Relaxed point defects in Cu2ZnSiSeS3 (P1)

Each is one defect in a periodic cell, named by the atoms that it adds and removes. Nearby atoms may have rearranged, and its site needn't be the most stable one. Unless it was free, the lattice is the bulk crystal's, which may come from another functional.

Zn in place of one Cu atom (Cu23S36Se12Si12Zn13, charge +1), relaxed in r2SCAN:
96
Lattice="8.0359 8.0488 -5.2886 -5.2869 5.35 -10.4906 -5.3429 5.2987 10.4929" pbc="T T T"
S 1.381 11.976 -14.542
S 3.989 12.121 -11.784
Si -2.591 8.031 -10.552
Cu 0.019 10.653 -10.594
S -1.342 9.317 -9.291
S 4.036 9.296 -9.298
Se 1.414 12.128 -9.254
S -1.294 14.628 -9.298
Se -3.946 6.767 -9.231
Zn -2.618 5.275 -7.875
Zn 0.007 8.077 -7.852
Zn 2.813 10.695 -7.91
Cu -5.37 8.092 -7.802
Zn -2.608 10.692 -7.835
Cu -0.012 13.456 -7.831
S -6.524 6.615 -6.507
S -1.214 6.605 -6.508
S -4.039 9.418 -6.519
S 1.332 9.454 -6.52
S 6.633 9.454 -6.548
S -1.172 11.977 -6.538
S 1.319 14.775 -6.543
Cu -2.668 13.287 -5.35
Cu 2.666 13.305 -5.365
Si -5.261 5.376 -5.274
Si 0.105 5.365 -5.26
Cu -2.699 7.955 -5.335
Cu 2.682 7.954 -5.336
Si -5.252 10.71 -5.276
Si 0.058 10.742 -5.277
S 1.349 11.941 -4.059
Se -1.284 4.094 -3.984
S -3.999 6.593 -4.024
S 1.342 6.614 -4.035
Se -6.607 9.407 -3.983
Se -1.278 9.42 -3.993
Se 4.062 9.445 -4.008
S -3.979 11.93 -4.038
Se -1.256 14.761 -4.01
Zn 0.074 2.62 -2.6
Cu -2.715 5.415 -2.556
Cu 2.628 5.43 -2.568
Zn -5.25 7.953 -2.599
Zn 0.088 7.967 -2.602
Zn 5.419 7.98 -2.629
Cu -8.028 10.732 -2.555
Cu -2.704 10.751 -2.565
Cu 2.635 10.773 -2.586
Zn -5.227 13.29 -2.625
Zn 0.106 13.309 -2.627
Cu -2.676 16.095 -2.586
S -3.877 3.942 -1.258
S 1.461 3.958 -1.273
S -1.389 6.743 -1.274
S 3.946 6.76 -1.282
S -9.192 9.263 -1.256
S -3.863 9.277 -1.271
S 1.473 9.298 -1.293
S -6.694 12.062 -1.27
S -1.376 12.081 -1.282
S 3.961 12.1 -1.302
S -3.851 14.625 -1.288
Cu -0.043 5.268 -0.096
Si 2.735 8.058 -0.052
Cu -5.375 10.569 -0.096
Cu -0.016 10.611 -0.105
Cu 5.307 10.629 -0.123
Si -2.561 13.406 -0.076
Cu 0.008 15.953 -0.12
Si -2.614 2.692 -0.024
Si -7.937 8.011 -0.025
Si -2.603 8.028 -0.034
S -1.358 3.919 1.218
Se 1.358 6.76 1.236
S -6.676 9.233 1.232
S -1.338 9.26 1.204
Se -3.903 12.031 1.226
Se 1.389 12.089 1.233
Se -3.961 6.733 1.265
Zn -2.602 5.274 2.648
Zn 2.747 10.635 2.618
Cu -5.385 8.053 2.691
Cu -0.056 8.08 2.678
Zn -2.546 10.576 2.678
Cu -0.023 13.416 2.662
S -6.546 6.582 3.988
S -1.216 6.602 3.97
S -4.059 9.379 3.978
S 1.275 9.408 3.957
S -1.189 11.944 3.959
Cu 2.633 13.274 5.12
Si -5.284 5.337 5.226
Cu -2.7 7.911 5.162
Si 0.071 10.693 5.2
S -4.024 6.566 6.471
Se -1.3 9.401 6.496

Cu in place of one Zn atom (Cu25S36Se12Si12Zn11, charge -1), relaxed in r2SCAN:
96
Lattice="8.0359 8.0488 -5.2886 -5.2869 5.35 -10.4906 -5.3429 5.2987 10.4929" pbc="T T T"
S 1.374 11.983 -14.539
S 3.989 12.132 -11.788
Cu -0.014 10.626 -10.596
Si -2.54 8.081 -10.504
S -1.339 9.314 -9.27
S 4.017 9.305 -9.295
Se 1.407 12.12 -9.258
S -1.296 14.619 -9.293
Se -3.931 6.772 -9.224
Zn 2.759 10.661 -7.869
Zn -2.579 5.317 -7.845
Cu -5.35 8.11 -7.78
Cu -0.055 8.133 -7.822
Cu -2.521 10.602 -7.814
Cu -0.019 13.431 -7.806
S -6.519 6.615 -6.503
S -1.19 6.638 -6.516
S -4.013 9.442 -6.529
S 1.296 9.441 -6.524
S 6.632 9.456 -6.545
S -1.192 11.95 -6.545
S 1.318 14.78 -6.541
Cu 2.646 7.968 -5.351
Cu -2.652 13.267 -5.353
Cu 2.665 13.304 -5.361
Si -5.266 5.37 -5.26
Si 0.068 5.394 -5.284
Cu -2.697 7.965 -5.342
Si -5.223 10.679 -5.299
Si 0.067 10.76 -5.315
Se -1.286 4.089 -3.978
S -3.999 6.595 -4.02
S 1.33 6.61 -4.033
Se -6.61 9.409 -3.975
Se -1.268 9.433 -3.999
Se 4.063 9.446 -4.008
S -3.987 11.93 -4.035
S 1.357 11.951 -4.041
Se -1.252 14.773 -4.01
Zn 0.079 2.633 -2.59
Cu -2.712 5.419 -2.552
Cu 2.615 5.431 -2.563
Zn -5.249 7.957 -2.6
Zn 0.084 7.985 -2.612
Zn 5.411 7.985 -2.613
Cu -8.03 10.734 -2.554
Cu -2.694 10.754 -2.573
Cu 2.64 10.773 -2.579
Zn -5.229 13.281 -2.613
Zn 0.103 13.305 -2.632
Cu -2.679 16.098 -2.582
S -3.877 3.939 -1.26
S 1.459 3.949 -1.27
S -1.382 6.745 -1.265
S 3.938 6.768 -1.283
S -9.197 9.262 -1.255
S -3.858 9.281 -1.268
S 1.474 9.303 -1.29
S -6.706 12.064 -1.277
S -1.371 12.087 -1.28
S -3.843 14.62 -1.289
Cu 0.001 5.296 -0.069
Cu -5.351 10.602 -0.089
Cu -0.021 10.608 -0.104
Cu 5.309 10.624 -0.11
Cu -0.005 15.957 -0.115
Si -2.613 2.7 -0.016
Si -7.929 8.021 -0.021
Si -2.594 8.035 -0.035
Si 2.698 8.031 -0.023
Si -2.588 13.377 -0.05
S -1.347 3.921 1.219
S -6.67 9.247 1.229
S -1.336 9.255 1.216
Se 1.391 12.094 1.238
Se -3.958 6.737 1.266
Se 1.421 6.718 1.287
Se -3.948 12.087 1.257
Zn -2.585 5.281 2.649
Zn -2.586 10.62 2.628
Zn 2.751 10.621 2.618
Cu -5.382 8.065 2.694
Cu -0.024 8.056 2.657
Cu -0.036 13.422 2.664
S -4.068 4.058 3.99
S -6.549 6.588 3.989
S -1.211 6.605 3.977
S -4.056 9.397 3.981
S 1.274 9.407 3.966
S -1.202 11.945 3.962
Cu 2.647 13.287 5.137
Si -5.285 5.341 5.223
Cu -2.703 7.917 5.159
Si 0.066 10.698 5.195
S -4.03 6.567 6.471
Se -1.298 9.407 6.499
